Relaxed structures from a DFT study of the aqueous oxidation of the Si-Si bond of Si(OH)-Si across the dimer of a nine-atom cage cut from Si(100) and capped with H (a cluster model of silicon) by H2O2; 3 further explicit waters, multistep oxidation

They can include metastable forms and fragments. Learned potentials proposed many of the starting structures.

The reactants' complex (22 H, 6 O and 9 Si atoms, singlet), relaxed in B3LYP-D4 in a continuum of water:
37
pbc="F F F"
O -0.261 0.893 1.74
Si -0.185 0.881 0.072
Si 1.965 0.624 -0.861
Si 1.424 -0.292 -2.958
Si 0.178 1.255 -4.218
Si -1.708 2.009 -3.033
Si -1.043 2.834 -0.934
Si -2.977 0.157 -2.341
Si -1.471 -0.891 -0.868
Si 0.036 -2.05 -2.251
O 2.837 -0.244 2.987
O 1.875 0.76 3.361
O 1.34 -2.275 2.05
O 0.471 -0.44 5.284
O -1.017 -1.336 3.141
H 1.424 0.359 4.162
H 2.708 1.911 -0.942
H 2.795 -0.353 -0.106
H 2.618 -0.741 -3.728
H -0.257 0.62 -5.493
H 1.044 2.417 -4.566
H -2.472 2.995 -3.847
H -2.236 3.344 -0.201
H -0.041 3.931 -1.016
H -3.393 -0.736 -3.457
H -4.202 0.62 -1.632
H -2.129 -1.746 0.157
H -0.638 -2.778 -3.359
H 0.841 -3.028 -1.466
H 2.279 -0.967 2.578
H 0.585 0.887 2.266
H 1.271 -2.33 1.085
H 0.429 -2.074 2.368
H 0.944 -1.167 5.718
H -0.146 -0.874 4.65
H -0.969 -0.507 2.609
H -1.921 -1.671 3.047

The products' complex (22 H, 6 O and 9 Si atoms, singlet), relaxed in B3LYP-D4 in a continuum of water:
37
pbc="F F F"
O -0.918 -0.903 -2.06
Si -0.86 -0.365 -0.505
Si -1.681 -2.025 0.942
Si -1.065 -1.307 3.093
Si -2.04 0.788 3.537
Si -1.415 2.406 1.948
Si -2.015 1.666 -0.197
Si 0.927 2.556 1.871
Si 1.654 0.417 1.213
Si 1.269 -1.061 3.004
O 0.739 -0.095 -0.098
O 2.533 -1.213 -2.085
O -0.432 0.858 -3.951
O 2.263 0.602 -4.108
O 0.607 -3.06 -2.887
H -0.759 -0.231 -2.796
H -3.158 -2.154 0.807
H -1.057 -3.344 0.642
H -1.479 -2.28 4.143
H -3.523 0.651 3.54
H -1.622 1.245 4.892
H -2.044 3.713 2.291
H -1.603 2.668 -1.22
H -3.482 1.443 -0.317
H 1.344 3.6 0.894
H 1.51 2.886 3.2
H 3.065 0.407 0.75
H 1.81 -0.475 4.261
H 1.92 -2.38 2.773
H 1.975 -0.805 -1.395
H 1.98 -1.965 -2.4
H 0.559 0.85 -4.031
H -0.657 1.748 -3.637
H 2.426 -0.04 -3.368
H 2.779 1.39 -3.879
H 0.494 -3.804 -2.276
H -0.043 -2.384 -2.588

An intermediate (22 H, 6 O and 9 Si atoms, singlet), relaxed in B3LYP-D4 in a continuum of water:
37
pbc="F F F"
O 1.062 -1.283 -2.116
Si -0.067 -0.378 -1.174
Si -1.744 1.032 -2.068
Si -2.789 1.85 -0.121
Si -4.141 0.146 0.768
Si -2.882 -1.813 1.056
Si -1.614 -2.277 -0.865
Si -1.084 -1.344 2.482
Si 0.159 0.145 1.158
Si -0.977 2.196 1.331
O 1.627 1.253 -2.778
O 1.236 1.045 -1.385
O 3.56 0.814 -0.521
O 3.505 -1.73 -0.919
O 3.991 1.692 1.895
H 0.734 -2.122 -2.47
H -2.743 0.309 -2.908
H -1.256 2.188 -2.873
H -3.607 3.077 -0.353
H -4.735 0.578 2.066
H -5.277 -0.117 -0.163
H -3.754 -2.92 1.549
H -0.926 -3.58 -0.573
H -2.51 -2.574 -2.028
H -1.453 -0.739 3.792
H -0.322 -2.594 2.765
H 1.566 0.26 1.634
H -1.408 2.524 2.72
H -0.136 3.325 0.843
H 1.767 0.328 -3.07
H 3.408 1.263 2.543
H 3.712 1.118 0.434
H 2.549 0.968 -0.804
H 3.665 -0.199 -0.577
H 3.372 -2.267 -0.122
H 4.892 1.509 2.206
H 2.618 -1.683 -1.354
